Relaxed structures: P63mc GaN(10-10) on R-3m ScAlCO(01-12)

2 cells of GaN(10-10) on 1 of ScAlCO(01-12), with [1-210] along [2-1-10]; the film is strained by +2.7% and −1.7% in the plane and −0.5% along its normal. The learned potential PET-MAD placed the film on the substrate, for up to three pairs of terminations. DFT then relaxed up to 6 Å on each side of the interface, with the rest of the substrate held and the rest of the film rigid, and the same atoms of each slab alone.

The interface (16 Al, 16 C, 28 Ga, 28 N, 16 O and 16 Sc atoms), relaxed in r2SCAN+rVV10:
120
Lattice="3.2685 0 0 0 10.1924 0 0 0 56" pbc="T T F"
Al 0 9.09 7.511
O 3.268 7.31 7.604
C 1.634 9.965 7.963
Sc 3.267 1.524 8.64
Sc 1.634 6.602 8.652
C 1.634 2.939 9.29
O 0 5.702 9.733
Al 3.267 3.886 10.028
Al 1.635 9.67 9.992
O 1.633 7.838 10.307
C 0.001 0.344 10.732
Sc 1.634 1.984 11.417
Sc 3.268 6.981 11.427
C 0 3.585 12.06
O 1.635 6.244 12.529
Al 0 10.181 12.731
Al 1.634 4.44 12.853
O 0 8.38 13.07
C 1.634 0.864 13.526
Sc 0 2.476 14.183
Sc 1.634 7.572 14.183
C 1.634 4.088 14.839
O 0 6.764 15.295
Al 1.634 0.512 15.513
Al 0 4.964 15.634
O 1.634 8.904 15.852
C 0 1.388 16.308
Sc 1.634 3 16.964
Sc 0 8.096 16.964
C 0 4.612 17.621
O 1.634 7.288 18.077
Al 0 1.036 18.294
Al 1.634 5.488 18.416
O 0 9.428 18.634
C 1.634 1.912 19.09
Sc 0 3.524 19.746
Sc 1.634 8.62 19.746
C 1.634 5.136 20.402
O 0 7.812 20.858
Al 1.634 1.56 21.076
Al 0 6.012 21.198
O 1.634 9.952 21.415
C 0 2.436 21.871
Sc 1.634 4.048 22.528
Sc 0 9.144 22.528
C 0 5.66 23.184
O 1.634 8.336 23.64
Al 0 2.082 23.85
Al 1.634 6.531 23.979
O 0 0.274 24.186
C 1.634 2.924 24.66
Sc 0 4.53 25.297
Sc 1.634 9.729 25.288
C 1.634 6.175 25.955
O 3.268 8.886 26.422
Al 1.634 2.622 26.708
Al 3.268 7.047 26.721
O 1.634 0.784 27.035
C 0 3.595 27.4
Sc 1.634 5.053 28.009
Sc 3.268 10.085 28.084
C 3.268 6.778 28.712
O 1.633 9.54 29.342
Al 1.633 7.521 29.48
N 1.632 2.584 31.292
Ga 1.633 9.618 31.323
N 1.633 7.701 31.363
Ga 1.632 4.396 31.464
N 3.267 0.064 32.102
Ga 3.267 2.011 32.069
N 3.267 5.152 32.145
Ga 3.267 7.087 32.163
N 3.266 2.576 34.003
Ga 3.267 4.503 34.031
N 3.266 7.69 34.019
Ga 3.267 9.631 33.986
N 1.632 0.037 34.864
Ga 1.632 1.983 34.875
N 1.632 5.142 34.876
Ga 1.632 7.091 34.889
N 1.631 2.579 36.734
Ga 1.632 4.526 36.722
N 1.631 7.676 36.734
Ga 1.632 9.622 36.722
N 3.267 0.032 37.615
Ga 3.266 1.978 37.626
N 3.267 5.128 37.615
Ga 3.266 7.074 37.626
N 3.266 2.579 39.477
Ga 3.267 4.526 39.465
N 3.266 7.676 39.477
Ga 3.267 9.622 39.465
N 1.633 0.032 40.358
Ga 1.631 1.978 40.37
N 1.633 5.128 40.358
Ga 1.631 7.074 40.37
N 1.631 2.579 42.22
Ga 1.632 4.526 42.208
N 1.631 7.676 42.22
Ga 1.632 9.622 42.208
N 3.267 0.032 43.101
Ga 3.266 1.978 43.112
N 3.267 5.128 43.101
Ga 3.266 7.074 43.112
N 3.266 2.591 44.963
Ga 3.267 4.541 44.961
N 3.266 7.687 44.963
Ga 3.267 9.637 44.961
N 1.633 0.03 45.84
Ga 1.633 1.963 45.8
N 1.633 5.127 45.84
Ga 1.633 7.06 45.8
N 1.633 2.609 47.708
N 1.633 7.705 47.708
Ga 1.636 4.546 47.769
Ga 1.636 9.643 47.769
Ga 3.267 1.83 48.304
Ga 3.267 6.927 48.304
N 0.001 0.034 48.548
N 0.001 5.13 48.548

The strained slab of P63mc GaN(10-10) alone (28 Ga and 28 N atoms), relaxed in r2SCAN+rVV10:
56
Lattice="3.2685 0 0 0 10.1924 0 0 0 30.72" pbc="T T F"
N 1.63 2.534 6.74
N 1.63 7.63 6.74
Ga 1.63 4.332 6.962
Ga 1.63 9.428 6.962
Ga 3.264 1.95 7.504
Ga 3.264 7.046 7.504
N 3.264 0.011 7.57
N 3.264 5.107 7.57
N 3.264 2.53 9.442
N 3.264 7.626 9.442
Ga 3.264 4.461 9.471
Ga 3.264 9.557 9.471
Ga 1.63 1.943 10.314
N 1.63 5.089 10.314
Ga 1.63 7.039 10.314
N 1.63 10.186 10.314
N 1.63 2.533 12.176
Ga 1.631 4.479 12.164
N 1.63 7.629 12.176
Ga 1.631 9.575 12.164
Ga 3.264 1.931 13.069
N 3.265 5.081 13.057
Ga 3.264 7.027 13.069
N 3.265 10.178 13.057
N 3.264 2.533 14.919
Ga 3.265 4.479 14.907
N 3.264 7.629 14.919
Ga 3.265 9.575 14.907
Ga 1.63 1.931 15.812
N 1.631 5.081 15.801
Ga 1.63 7.027 15.812
N 1.631 10.178 15.801
N 1.63 2.533 17.662
Ga 1.631 4.479 17.65
N 1.63 7.629 17.662
Ga 1.631 9.575 17.65
N 3.265 5.081 18.544
N 3.265 10.178 18.544
Ga 3.264 1.931 18.555
Ga 3.264 7.027 18.555
N 3.265 2.544 20.405
Ga 3.266 4.494 20.404
N 3.265 7.64 20.405
Ga 3.266 9.59 20.404
Ga 1.631 1.917 21.243
Ga 1.631 7.013 21.243
N 1.631 5.08 21.282
N 1.631 10.176 21.282
N 1.632 2.562 23.15
N 1.632 7.658 23.15
Ga 1.634 4.5 23.211
Ga 1.634 9.596 23.211
Ga 3.266 1.784 23.746
Ga 3.266 6.88 23.746
N 3.268 5.084 23.99
N 3.268 10.18 23.99
